Relaxed surfaces of TaTcWNC2 (Amm2)

Miller indices refer to the conventional cell with roughly a = 2.8 Å, b = 2.9 Å, c = 45.4 Å. A slab's termination, or an adsorbate's site, needn't be the most stable one. Unless it was free, the lattice is the bulk crystal's, which may come from another functional.

A (001) slab (6 C, 3 N, 3 Ta, 3 Tc and 3 W atoms), relaxed in r2SCAN with the first 10 atoms held:
18
Lattice="2.8308 0 0 0 2.8947 0 0 0 35.8786" pbc="T T F"
N 1.415 0 12.579
Ta 0 1.447 13.457
C 1.415 1.447 15.162
Tc 0 0 15.966
C 1.415 0 17.651
W 0 1.447 18.473
C 1.415 1.447 20.136
Tc 0 0 20.955
C 1.415 0 22.633
W 0 1.447 23.452
N 1.415 0 7.622
Ta 0 1.447 8.24
N 1.415 1.447 10.001
Ta 0 0 10.856
C 1.415 1.447 25.12
Tc 0 0 25.942
C 1.415 0 27.687
W 0 1.447 28.34
